Relaxed structures from a DFT study of octafluorocyclobutane adsorbed on bare NiSi(010), in the setting Pnma, whose b is the shortest axis

They can include metastable forms and reference structures, such as a clean host or a free molecule. Learned potentials proposed many of the starting structures, and made any amorphous part.

A slab (C4F8Ni40Si40), relaxed in r2SCAN+rVV10 with the first 32 atoms held:
92
Lattice="10.1792 0 0 0 11.0949 0 0 0 28" pbc="T T F"
Si 4.181 0.468 5
Si 9.271 0.468 5
Si 1.636 2.305 5
Si 6.726 2.305 5
Ni 5.048 3.819 5
Ni 10.138 3.819 5
Ni 2.503 4.502 5
Ni 7.593 4.502 5
Si 4.181 6.016 5
Si 9.271 6.016 5
Si 1.636 7.853 5
Si 6.726 7.853 5
Ni 5.048 9.367 5
Ni 10.138 9.367 5
Ni 2.503 10.049 5
Ni 7.593 10.049 5
Ni 2.586 1.046 6.674
Ni 7.676 1.046 6.674
Ni 0.041 1.728 6.674
Ni 5.131 1.728 6.674
Si 3.453 3.242 6.674
Si 8.543 3.242 6.674
Si 0.908 5.079 6.674
Si 5.998 5.079 6.674
Ni 2.586 6.593 6.674
Ni 7.676 6.593 6.674
Ni 0.041 7.276 6.674
Ni 5.131 7.276 6.674
Si 3.453 8.79 6.674
Si 8.543 8.79 6.674
Si 0.908 10.627 6.674
Si 5.998 10.627 6.674
Si 4.182 5.865 8.21
Si 9.27 5.87 8.213
Si 1.634 8.001 8.21
Si 6.729 8.001 8.213
Si 4.165 0.56 8.416
Si 9.255 0.563 8.42
Si 1.617 2.215 8.416
Si 6.713 2.214 8.419
Ni 5.031 3.733 8.371
Ni 10.117 3.736 8.374
Ni 2.473 4.413 8.353
Ni 7.564 4.416 8.35
Ni 5.02 9.456 8.358
Ni 10.107 9.456 8.351
Ni 2.483 10.135 8.377
Ni 7.577 10.135 8.367
Ni 2.585 6.606 9.663
Ni 7.677 6.611 9.672
Ni 0.041 7.261 9.67
Ni 5.133 7.255 9.664
Si 5.979 5.149 9.93
Si 0.884 5.154 9.929
Si 3.428 8.706 9.926
Si 8.521 8.721 9.932
Ni 2.532 1.099 10.228
Ni 7.634 1.101 10.236
Ni 5.088 1.682 10.223
Ni 10.169 1.678 10.238
Si 3.483 3.321 10.164
Si 8.563 3.322 10.164
Si 6.05 10.547 10.161
Si 0.922 10.553 10.164
Ni 2.465 4.925 11.538
Ni 7.554 4.926 11.547
Ni 5.015 8.946 11.525
Ni 10.099 8.945 11.546
Si 4.129 0.014 11.563
Si 6.678 2.747 11.643
Si 1.58 2.755 11.621
Ni 4.973 4.169 11.613
Ni 10.056 4.173 11.611
Si 4.274 6.394 11.613
Si 9.361 6.399 11.618
Si 1.725 7.469 11.612
Si 6.818 7.47 11.62
Ni 2.421 9.697 11.603
Ni 7.521 9.694 11.625
Si 9.221 0.028 11.652
F 3.82 2.173 14.263
F 1.966 0.263 14.363
F 5.621 0.244 14.571
F 3.756 9.456 14.898
C 3.747 1.54 15.44
C 2.62 0.443 15.519
C 4.843 0.429 15.645
C 3.712 10.438 15.801
F 3.694 2.426 16.435
F 1.75 0.621 16.513
F 5.596 0.597 16.732
F 3.639 9.93 17.033

A slab (C4F8Ni40Si40), relaxed in r2SCAN+rVV10 with the first 32 atoms held:
92
Lattice="10.1792 0 0 0 11.0949 0 0 0 28" pbc="T T F"
Si 4.181 0.468 5
Si 9.271 0.468 5
Si 1.636 2.305 5
Si 6.726 2.305 5
Ni 5.048 3.819 5
Ni 10.138 3.819 5
Ni 2.503 4.502 5
Ni 7.593 4.502 5
Si 4.181 6.016 5
Si 9.271 6.016 5
Si 1.636 7.853 5
Si 6.726 7.853 5
Ni 5.048 9.367 5
Ni 10.138 9.367 5
Ni 2.503 10.049 5
Ni 7.593 10.049 5
Ni 2.586 1.046 6.674
Ni 7.676 1.046 6.674
Ni 0.041 1.728 6.674
Ni 5.131 1.728 6.674
Si 3.453 3.242 6.674
Si 8.543 3.242 6.674
Si 0.908 5.079 6.674
Si 5.998 5.079 6.674
Ni 2.586 6.593 6.674
Ni 7.676 6.593 6.674
Ni 0.041 7.276 6.674
Ni 5.131 7.276 6.674
Si 3.453 8.79 6.674
Si 8.543 8.79 6.674
Si 0.908 10.627 6.674
Si 5.998 10.627 6.674
Si 4.184 5.868 8.213
Si 9.269 5.868 8.211
Si 1.637 8.004 8.21
Si 6.727 7.998 8.213
Si 4.168 0.56 8.419
Si 9.252 0.559 8.417
Si 1.62 2.214 8.416
Si 6.711 2.211 8.42
Ni 5.032 3.734 8.367
Ni 10.118 3.734 8.378
Ni 2.476 4.413 8.358
Ni 7.563 4.413 8.35
Ni 5.02 9.453 8.351
Ni 10.107 9.457 8.353
Ni 2.486 10.136 8.371
Ni 7.573 10.133 8.373
Ni 2.588 6.613 9.663
Ni 7.676 6.608 9.671
Ni 0.041 7.263 9.664
Ni 5.133 7.258 9.672
Si 5.978 5.147 9.932
Si 0.884 5.162 9.926
Si 3.435 8.719 9.929
Si 8.519 8.716 9.931
Ni 2.544 1.092 10.222
Ni 7.626 1.096 10.238
Ni 5.091 1.674 10.234
Ni 10.167 1.676 10.229
Si 3.506 3.322 10.162
Si 8.555 3.316 10.163
Si 0.936 10.549 10.164
Si 6.022 10.546 10.163
Ni 2.471 4.925 11.526
Ni 7.555 4.924 11.548
Ni 5.011 8.943 11.545
Ni 10.101 8.944 11.539
Si 4.136 0.026 11.635
Si 9.218 0.022 11.628
Si 1.585 2.763 11.561
Ni 4.978 4.175 11.625
Ni 10.055 4.171 11.602
Si 4.275 6.398 11.62
Si 9.361 6.4 11.613
Si 1.73 7.475 11.612
Si 6.818 7.471 11.619
Ni 2.429 9.701 11.611
Ni 7.513 9.698 11.613
Si 6.679 2.745 11.653
F 1.505 0.512 14.246
F 9.839 2.414 14.465
F 3.303 2.461 14.47
F 1.452 4.328 14.952
C 1.497 1.135 15.431
C 0.369 2.221 15.585
C 2.595 2.252 15.588
C 1.467 3.324 15.83
F 1.508 0.238 16.42
F 9.727 2.021 16.616
F 3.417 2.074 16.622
F 1.458 3.801 17.078

A slab (C4F8Ni40Si40), relaxed in r2SCAN+rVV10 with the first 32 atoms held:
92
Lattice="10.1792 0 0 0 11.0949 0 0 0 28" pbc="T T F"
Si 4.181 0.468 5
Si 9.271 0.468 5
Si 1.636 2.305 5
Si 6.726 2.305 5
Ni 5.048 3.819 5
Ni 10.138 3.819 5
Ni 2.503 4.502 5
Ni 7.593 4.502 5
Si 4.181 6.016 5
Si 9.271 6.016 5
Si 1.636 7.853 5
Si 6.726 7.853 5
Ni 5.048 9.367 5
Ni 10.138 9.367 5
Ni 2.503 10.049 5
Ni 7.593 10.049 5
Ni 2.586 1.046 6.674
Ni 7.676 1.046 6.674
Ni 0.041 1.728 6.674
Ni 5.131 1.728 6.674
Si 3.453 3.242 6.674
Si 8.543 3.242 6.674
Si 0.908 5.079 6.674
Si 5.998 5.079 6.674
Ni 2.586 6.593 6.674
Ni 7.676 6.593 6.674
Ni 0.041 7.276 6.674
Ni 5.131 7.276 6.674
Si 3.453 8.79 6.674
Si 8.543 8.79 6.674
Si 0.908 10.627 6.674
Si 5.998 10.627 6.674
Si 4.184 5.868 8.213
Si 9.269 5.867 8.21
Si 1.637 8.005 8.21
Si 6.726 8 8.212
Si 4.168 0.56 8.419
Si 9.252 0.559 8.417
Si 1.62 2.214 8.416
Si 6.71 2.21 8.42
Ni 5.032 3.734 8.367
Ni 10.118 3.734 8.377
Ni 2.475 4.413 8.358
Ni 7.562 4.412 8.351
Ni 5.019 9.454 8.35
Ni 10.107 9.457 8.353
Ni 2.486 10.136 8.371
Ni 7.572 10.134 8.374
Ni 2.588 6.613 9.664
Ni 7.675 6.608 9.668
Ni 0.041 7.263 9.661
Ni 5.132 7.258 9.671
Si 5.976 5.149 9.931
Si 0.883 5.162 9.927
Si 3.435 8.72 9.93
Si 8.518 8.715 9.929
Ni 2.543 1.092 10.223
Ni 7.624 1.096 10.239
Ni 5.088 1.673 10.235
Ni 10.167 1.675 10.229
Si 3.504 3.322 10.161
Si 8.559 3.317 10.164
Si 0.938 10.547 10.164
Si 6.017 10.547 10.165
Ni 2.471 4.923 11.525
Ni 7.554 4.926 11.544
Ni 5.008 8.942 11.548
Ni 10.1 8.941 11.54
Si 4.132 0.027 11.644
Si 9.215 0.017 11.62
Si 6.675 2.748 11.647
Si 1.585 2.761 11.567
Ni 4.976 4.177 11.624
Ni 10.056 4.173 11.605
Si 4.272 6.4 11.62
Si 9.358 6.402 11.611
Si 1.73 7.474 11.614
Si 6.816 7.47 11.617
Ni 2.428 9.699 11.613
Ni 7.511 9.696 11.61
F 9.35 2.527 14.247
F 1.197 0.799 14.318
F 2.835 2.845 14.768
F 0.792 4.561 14.808
C 9.943 2.435 15.446
C 0.976 1.431 15.478
C 1.96 2.628 15.756
C 0.742 3.627 15.761
F 9.028 2.214 16.39
F 0.911 0.547 16.475
F 2.599 2.544 16.923
F 0.524 4.192 16.95

A slab (C4F8Ni40Si40), relaxed in r2SCAN+rVV10 with the first 32 atoms held:
92
Lattice="10.1792 0 0 0 11.0949 0 0 0 28" pbc="T T F"
Si 4.181 0.468 5
Si 9.271 0.468 5
Si 1.636 2.305 5
Si 6.726 2.305 5
Ni 5.048 3.819 5
Ni 10.138 3.819 5
Ni 2.503 4.502 5
Ni 7.593 4.502 5
Si 4.181 6.016 5
Si 9.271 6.016 5
Si 1.636 7.853 5
Si 6.726 7.853 5
Ni 5.048 9.367 5
Ni 10.138 9.367 5
Ni 2.503 10.049 5
Ni 7.593 10.049 5
Ni 2.586 1.046 6.674
Ni 7.676 1.046 6.674
Ni 0.041 1.728 6.674
Ni 5.131 1.728 6.674
Si 3.453 3.242 6.674
Si 8.543 3.242 6.674
Si 0.908 5.079 6.674
Si 5.998 5.079 6.674
Ni 2.586 6.593 6.674
Ni 7.676 6.593 6.674
Ni 0.041 7.276 6.674
Ni 5.131 7.276 6.674
Si 3.453 8.79 6.674
Si 8.543 8.79 6.674
Si 0.908 10.627 6.674
Si 5.998 10.627 6.674
Si 4.18 5.87 8.212
Si 9.272 5.867 8.212
Si 1.639 8 8.212
Si 6.726 8.003 8.21
Ni 2.473 4.415 8.349
Ni 5.017 9.455 8.35
Si 4.163 0.559 8.417
Si 9.257 0.559 8.419
Si 1.62 2.212 8.42
Si 6.709 2.213 8.418
Ni 5.029 3.735 8.374
Ni 10.121 3.734 8.369
Ni 7.564 4.412 8.358
Ni 10.109 9.454 8.35
Ni 2.484 10.133 8.371
Ni 7.574 10.135 8.373
Ni 2.587 6.61 9.672
Ni 7.676 6.612 9.665
Ni 0.043 7.259 9.666
Ni 5.13 7.263 9.668
Si 0.887 5.15 9.932
Si 5.972 5.16 9.925
Si 3.431 8.719 9.932
Si 8.523 8.718 9.929
Ni 2.539 1.095 10.234
Ni 7.629 1.092 10.23
Ni 5.077 1.674 10.23
Ni 10.178 1.673 10.235
Si 3.471 3.317 10.157
Si 8.586 3.317 10.163
Si 0.935 10.546 10.163
Si 6.018 10.549 10.161
Ni 2.466 4.921 11.544
Ni 7.556 4.917 11.524
Ni 5.009 8.946 11.545
Ni 10.099 8.941 11.544
Si 4.13 0.025 11.64
Si 9.222 0.022 11.631
Si 1.591 2.746 11.639
Si 6.667 2.752 11.592
Ni 4.965 4.17 11.602
Ni 10.065 4.175 11.62
Si 4.272 6.396 11.617
Si 9.356 6.4 11.608
Si 1.728 7.473 11.62
Si 6.818 7.479 11.612
Ni 2.425 9.699 11.614
Ni 7.514 9.703 11.606
F 9.131 2.505 14.14
F 6.843 4.77 14.787
F 6.608 2.094 14.948
F 9.512 5.043 14.899
C 8.94 2.712 15.456
C 7.418 2.667 15.84
C 8.969 4.241 15.814
C 7.398 4.239 15.885
F 9.746 1.927 16.163
F 7.224 2.129 17.05
F 9.524 4.462 17.012
F 6.865 4.779 16.978

A slab (C4F8Ni40Si40), relaxed in r2SCAN+rVV10 with the first 32 atoms held:
92
Lattice="10.1792 0 0 0 11.0949 0 0 0 28" pbc="T T F"
Si 4.181 0.468 5
Si 9.271 0.468 5
Si 1.636 2.305 5
Si 6.726 2.305 5
Ni 5.048 3.819 5
Ni 10.138 3.819 5
Ni 2.503 4.502 5
Ni 7.593 4.502 5
Si 4.181 6.016 5
Si 9.271 6.016 5
Si 1.636 7.853 5
Si 6.726 7.853 5
Ni 5.048 9.367 5
Ni 10.138 9.367 5
Ni 2.503 10.049 5
Ni 7.593 10.049 5
Ni 2.586 1.046 6.674
Ni 7.676 1.046 6.674
Ni 0.041 1.728 6.674
Ni 5.131 1.728 6.674
Si 3.453 3.242 6.674
Si 8.543 3.242 6.674
Si 0.908 5.079 6.674
Si 5.998 5.079 6.674
Ni 2.586 6.593 6.674
Ni 7.676 6.593 6.674
Ni 0.041 7.276 6.674
Ni 5.131 7.276 6.674
Si 3.453 8.79 6.674
Si 8.543 8.79 6.674
Si 0.908 10.627 6.674
Si 5.998 10.627 6.674
Si 4.182 5.835 8.189
Si 9.263 5.837 8.179
Si 1.632 8.042 8.182
Si 6.721 8.025 8.188
Si 4.169 0.569 8.415
Si 9.259 0.579 8.428
Si 1.62 2.212 8.403
Si 6.716 2.194 8.436
Ni 5.027 3.714 8.38
Ni 10.118 3.719 8.373
Ni 2.47 4.389 8.379
Ni 7.555 4.394 8.354
Ni 5.011 9.471 8.362
Ni 10.104 9.489 8.385
Ni 2.481 10.153 8.375
Ni 7.579 10.151 8.373
Ni 2.581 6.617 9.589
Ni 7.668 6.604 9.607
Ni 0.036 7.256 9.589
Ni 5.122 7.257 9.612
Si 0.878 5.173 9.897
Si 5.965 5.157 9.909
Si 3.411 8.705 9.917
Si 8.511 8.696 9.898
Ni 2.545 1.089 10.182
Ni 0.025 1.688 10.23
Ni 5.088 1.681 10.238
Si 3.454 3.297 10.206
Si 8.591 3.304 10.167
Si 0.919 10.577 10.216
Si 6.066 10.562 10.163
Ni 7.656 1.102 10.28
Ni 7.571 4.939 11.491
Ni 2.45 4.959 11.487
Ni 5.035 8.927 11.479
Ni 10.082 8.922 11.483
Si 4.123 11.079 11.538
Si 6.68 2.763 11.617
Ni 4.972 4.183 11.599
Ni 10.071 4.205 11.586
Si 4.264 6.414 11.571
Si 9.362 6.434 11.576
Si 1.698 7.422 11.559
Si 6.829 7.44 11.582
Ni 2.418 9.653 11.626
Ni 7.534 9.669 11.591
Si 9.216 0.082 11.734
Si 1.579 2.712 11.722
F 9.504 0.667 13.211
F 1.923 2.1 13.172
F 2.399 10.179 14.297
F 10.072 9.185 14.53
C 1.84 10.323 15.533
C 0.378 9.769 15.649
C 1.241 0.563 15.838
C 10.167 0.094 15.911
F 1.8 1.731 15.982
F 8.996 0.622 16.136
F 2.724 9.821 16.414
F 0.188 8.895 16.66

A slab (C4F8Ni40Si40), relaxed in r2SCAN+rVV10 with the first 32 atoms held:
92
Lattice="10.1792 0 0 0 11.0949 0 0 0 28" pbc="T T F"
Si 4.181 0.468 5
Si 9.271 0.468 5
Si 1.636 2.305 5
Si 6.726 2.305 5
Ni 5.048 3.819 5
Ni 10.138 3.819 5
Ni 2.503 4.502 5
Ni 7.593 4.502 5
Si 4.181 6.016 5
Si 9.271 6.016 5
Si 1.636 7.853 5
Si 6.726 7.853 5
Ni 5.048 9.367 5
Ni 10.138 9.367 5
Ni 2.503 10.049 5
Ni 7.593 10.049 5
Ni 2.586 1.046 6.674
Ni 7.676 1.046 6.674
Ni 0.041 1.728 6.674
Ni 5.131 1.728 6.674
Si 3.453 3.242 6.674
Si 8.543 3.242 6.674
Si 0.908 5.079 6.674
Si 5.998 5.079 6.674
Ni 2.586 6.593 6.674
Ni 7.676 6.593 6.674
Ni 0.041 7.276 6.674
Ni 5.131 7.276 6.674
Si 3.453 8.79 6.674
Si 8.543 8.79 6.674
Si 0.908 10.627 6.674
Si 5.998 10.627 6.674
Si 4.179 5.835 8.183
Si 9.26 5.824 8.179
Si 1.635 8.042 8.182
Si 6.719 8.035 8.175
Si 4.176 0.583 8.438
Si 9.252 0.562 8.4
Si 1.628 2.203 8.411
Si 6.712 2.188 8.431
Ni 5.034 3.713 8.369
Ni 10.116 3.713 8.381
Ni 2.473 4.39 8.378
Ni 7.551 4.376 8.39
Ni 5.011 9.477 8.354
Ni 10.101 9.482 8.38
Ni 2.483 10.161 8.381
Ni 7.571 10.151 8.374
Ni 2.58 6.619 9.592
Ni 7.66 6.61 9.583
Ni 0.032 7.256 9.578
Ni 5.123 7.261 9.593
Si 0.868 5.181 9.898
Si 5.949 5.161 9.917
Si 3.422 8.714 9.905
Si 8.505 8.692 9.896
Ni 2.549 1.094 10.232
Ni 7.661 1.084 10.236
Ni 10.175 1.679 10.177
Si 3.567 3.323 10.194
Si 8.541 3.283 10.207
Si 0.915 10.57 10.206
Si 6.053 10.556 10.175
Ni 5.121 1.665 10.29
Si 1.567 2.809 11.474
Ni 7.546 4.949 11.477
Ni 2.486 4.958 11.463
Ni 5.026 8.915 11.493
Ni 10.084 8.904 11.48
Si 4.135 0.002 11.613
Ni 10.048 4.218 11.595
Si 9.334 6.447 11.558
Si 4.267 6.462 11.567
Si 1.712 7.447 11.557
Si 6.821 7.424 11.577
Ni 2.428 9.676 11.601
Ni 7.531 9.655 11.595
Si 9.22 0.053 11.728
Ni 4.997 4.237 11.666
Si 6.683 2.701 11.754
F 9.597 0.657 13.168
F 6.99 2.122 13.22
F 2.729 1.986 14.182
F 4.742 3.78 14.206
F 0.462 4.171 14.751
F 2.846 6.284 14.846
C 1.755 4.097 14.914
C 2.759 4.986 14.948
C 2.642 2.914 15.166
C 3.816 3.956 15.192
F 2.45 2.25 16.319
F 4.493 4.033 16.347

A slab (C4F8Ni40Si40), relaxed in r2SCAN+rVV10 with the first 32 atoms held:
92
Lattice="10.1792 0 0 0 11.0949 0 0 0 28" pbc="T T F"
Si 4.181 0.468 5
Si 9.271 0.468 5
Si 1.636 2.305 5
Si 6.726 2.305 5
Ni 5.048 3.819 5
Ni 10.138 3.819 5
Ni 2.503 4.502 5
Ni 7.593 4.502 5
Si 4.181 6.016 5
Si 9.271 6.016 5
Si 1.636 7.853 5
Si 6.726 7.853 5
Ni 5.048 9.367 5
Ni 10.138 9.367 5
Ni 2.503 10.049 5
Ni 7.593 10.049 5
Ni 2.586 1.046 6.674
Ni 7.676 1.046 6.674
Ni 0.041 1.728 6.674
Ni 5.131 1.728 6.674
Si 3.453 3.242 6.674
Si 8.543 3.242 6.674
Si 0.908 5.079 6.674
Si 5.998 5.079 6.674
Ni 2.586 6.593 6.674
Ni 7.676 6.593 6.674
Ni 0.041 7.276 6.674
Ni 5.131 7.276 6.674
Si 3.453 8.79 6.674
Si 8.543 8.79 6.674
Si 0.908 10.627 6.674
Si 5.998 10.627 6.674
Si 4.175 5.837 8.181
Si 9.267 5.824 8.178
Si 1.632 8.037 8.186
Si 6.718 8.041 8.174
Si 4.171 0.587 8.44
Si 9.257 0.568 8.406
Si 1.626 2.201 8.418
Si 6.713 2.194 8.428
Ni 5.03 3.713 8.378
Ni 10.116 3.712 8.378
Ni 2.467 4.394 8.357
Ni 7.556 4.38 8.38
Ni 5.011 9.484 8.369
Ni 10.101 9.484 8.384
Ni 2.482 10.159 8.384
Ni 7.575 10.154 8.366
Ni 2.577 6.609 9.6
Ni 7.668 6.615 9.572
Ni 0.032 7.25 9.584
Ni 5.121 7.262 9.592
Si 0.874 5.165 9.906
Si 5.963 5.173 9.894
Si 3.412 8.702 9.903
Si 8.503 8.697 9.902
Ni 7.665 1.092 10.228
Ni 0.001 1.685 10.194
Si 3.51 3.311 10.175
Si 8.549 3.293 10.205
Si 0.911 10.574 10.208
Si 6.078 10.56 10.179
Ni 2.539 1.102 10.252
Ni 5.113 1.676 10.288
Ni 2.483 4.954 11.488
Ni 7.541 4.964 11.476
Ni 5.026 8.922 11.473
Ni 10.089 8.905 11.477
Si 1.572 2.792 11.577
Ni 4.989 4.206 11.594
Ni 10.051 4.212 11.6
Si 4.279 6.435 11.575
Si 9.342 6.442 11.563
Si 1.712 7.438 11.566
Si 6.807 7.41 11.562
Ni 7.532 9.637 11.62
Ni 2.422 9.669 11.601
Si 4.129 11.084 11.566
Si 9.217 0.051 11.721
Si 6.683 2.716 11.735
F 9.529 0.624 13.193
F 7.037 2.151 13.2
F 7.22 9.987 14.26
F 4.723 0.882 14.456
C 6.849 10.961 15.063
C 5.486 0.344 15.443
C 7.496 0.768 15.812
F 8.743 1.052 16.048
F 6.018 2.685 15.985
F 4.699 10.575 16.113
C 6.237 1.402 16.328
F 6.007 1.292 17.652

The free adsorbate (C4F8), relaxed in r2SCAN+rVV10:
12
C4F8
F -0.336 1.663 1.34
C -0.118 1.096 0.151
F -0.066 2.029 -0.802
C -1.096 -0.095 -0.166
F -2.01 -0.315 0.781
F -1.684 -0.002 -1.362
C 0.116 -1.098 -0.133
F 0.336 -1.726 -1.29
F 0.051 -1.981 0.866
C 1.099 0.098 0.145
F 1.739 0.015 1.313
F 1.97 0.317 -0.843

A slab (C4F8Ni40Si40), relaxed in rev-vdW-DF2 with the first 32 atoms held:
92
Lattice="10.2708 0 0 0 11.1947 0 0 0 28.252" pbc="T T F"
Si 4.219 0.472 5.045
Si 9.354 0.472 5.045
Si 1.651 2.326 5.045
Si 6.787 2.326 5.045
Ni 5.093 3.853 5.045
Ni 10.229 3.853 5.045
Ni 2.526 4.543 5.045
Ni 7.661 4.543 5.045
Si 4.219 6.07 5.045
Si 9.354 6.07 5.045
Si 1.651 7.924 5.045
Si 6.787 7.924 5.045
Ni 5.093 9.451 5.045
Ni 10.229 9.451 5.045
Ni 2.526 10.139 5.045
Ni 7.661 10.139 5.045
Ni 2.609 1.055 6.734
Ni 7.745 1.055 6.734
Ni 0.041 1.744 6.734
Ni 5.177 1.744 6.734
Si 3.484 3.271 6.734
Si 8.62 3.271 6.734
Si 0.916 5.125 6.734
Si 6.052 5.125 6.734
Ni 2.609 6.652 6.734
Ni 7.745 6.652 6.734
Ni 0.041 7.341 6.734
Ni 5.177 7.341 6.734
Si 3.484 8.869 6.734
Si 8.62 8.869 6.734
Si 0.916 10.723 6.734
Si 6.052 10.723 6.734
Si 4.2 0.468 8.409
Si 9.332 0.468 8.409
Si 1.629 2.33 8.41
Si 6.766 2.329 8.409
Ni 5.08 3.853 8.412
Ni 10.213 3.854 8.416
Ni 2.511 4.54 8.415
Ni 7.646 4.54 8.412
Si 4.199 6.062 8.406
Si 9.333 6.064 8.406
Si 1.631 7.932 8.406
Si 6.767 7.931 8.405
Ni 5.079 9.453 8.413
Ni 10.214 9.453 8.414
Ni 2.511 10.141 8.414
Ni 7.645 10.14 8.414
Ni 2.598 1.073 10.087
Ni 7.728 1.076 10.092
Ni 0.022 1.721 10.092
Ni 5.167 1.721 10.093
Si 3.504 3.27 10.105
Si 8.623 3.27 10.107
Si 0.923 5.137 10.101
Si 6.062 5.128 10.104
Ni 2.598 6.675 10.082
Ni 7.731 6.674 10.081
Ni 0.028 7.324 10.08
Ni 5.165 7.32 10.08
Si 3.494 8.864 10.104
Si 8.627 8.866 10.104
Si 0.926 10.722 10.109
Si 6.062 10.721 10.109
Ni 10.188 3.868 11.646
Ni 2.493 4.55 11.642
Si 4.226 0.387 11.737
Si 9.355 0.386 11.736
Si 1.654 2.42 11.7
Si 6.793 2.408 11.745
Ni 5.06 3.866 11.658
Ni 7.625 4.546 11.656
Si 4.231 6.005 11.74
Si 9.361 6.007 11.74
Si 1.659 7.992 11.74
Si 6.795 7.988 11.739
Ni 5.058 9.445 11.655
Ni 10.192 9.448 11.655
Ni 2.49 10.129 11.654
Ni 7.622 10.127 11.658
F 1.454 0.81 14.845
F 3.432 2.619 14.82
F 9.977 2.84 14.86
F 1.684 4.651 14.964
C 2.697 2.63 15.95
C 1.512 1.579 15.95
C 0.461 2.763 15.974
C 1.646 3.814 16.017
F 3.502 2.55 17.023
F 1.478 0.807 17.051
F 9.946 2.778 17.064
F 1.7 4.513 17.165

A slab (C4F8Ni40Si40), relaxed in vdW-DF2 with the first 32 atoms held:
92
Lattice="10.5823 0 0 0 11.5342 0 0 0 29.1088" pbc="T T F"
Si 4.347 0.486 5.198
Si 9.638 0.486 5.198
Si 1.701 2.396 5.198
Si 6.992 2.396 5.198
Ni 5.248 3.97 5.198
Ni 10.54 3.97 5.198
Ni 2.602 4.68 5.198
Ni 7.894 4.68 5.198
Si 4.347 6.254 5.198
Si 9.638 6.254 5.198
Si 1.701 8.164 5.198
Si 6.992 8.164 5.198
Ni 5.248 9.738 5.198
Ni 10.54 9.738 5.198
Ni 2.602 10.447 5.198
Ni 7.894 10.447 5.198
Ni 2.688 1.087 6.938
Ni 7.98 1.087 6.938
Ni 0.043 1.796 6.938
Ni 5.334 1.796 6.938
Si 3.59 3.37 6.938
Si 8.881 3.37 6.938
Si 0.944 5.28 6.938
Si 6.236 5.28 6.938
Ni 2.688 6.854 6.938
Ni 7.98 6.854 6.938
Ni 0.043 7.564 6.938
Ni 5.334 7.564 6.938
Si 3.59 9.138 6.938
Si 8.881 9.138 6.938
Si 0.944 11.048 6.938
Si 6.236 11.048 6.938
Si 4.313 0.465 8.646
Si 9.599 0.465 8.647
Si 1.662 2.418 8.644
Si 6.955 2.417 8.647
Si 4.31 6.233 8.646
Si 9.6 6.234 8.647
Si 1.665 8.187 8.646
Si 6.955 8.185 8.646
Ni 5.252 4 8.662
Ni 10.541 4.001 8.667
Ni 7.896 4.65 8.664
Ni 2.606 4.65 8.666
Ni 5.251 9.767 8.665
Ni 10.541 9.768 8.665
Ni 2.606 10.418 8.664
Ni 7.895 10.417 8.665
Ni 2.656 1.136 10.369
Ni 7.941 1.139 10.382
Ni 0.002 1.742 10.383
Ni 5.302 1.742 10.382
Si 3.623 3.33 10.396
Si 8.895 3.328 10.398
Si 0.963 5.332 10.394
Si 6.257 5.322 10.398
Ni 2.655 6.909 10.378
Ni 7.943 6.907 10.377
Ni 0.007 7.516 10.376
Ni 5.299 7.511 10.377
Si 3.612 9.097 10.399
Si 8.9 9.096 10.398
Si 0.968 11.086 10.399
Si 6.254 11.088 10.401
Ni 5.228 3.999 11.934
Ni 10.514 4 11.914
Ni 2.584 4.663 11.914
Ni 7.87 4.658 11.93
Ni 5.224 9.761 11.931
Ni 10.517 9.759 11.929
Ni 2.582 10.422 11.93
Ni 7.866 10.418 11.931
Si 1.685 2.528 12.018
Si 4.33 0.37 12.074
Si 9.614 0.36 12.062
Si 6.975 2.516 12.078
Si 4.334 6.141 12.073
Si 9.62 6.141 12.069
Si 1.686 8.281 12.072
Si 6.973 8.277 12.069
F 9.838 2.886 15.041
F 1.089 0.897 15.156
F 3.042 2.764 15.332
F 1.203 4.754 15.286
C 10.523 2.827 16.223
C 1.028 1.667 16.282
C 2.184 2.755 16.394
C 1.095 3.916 16.356
F 9.643 2.819 17.261
F 0.918 0.866 17.378
F 1.03 4.645 17.505
F 2.892 2.696 17.555
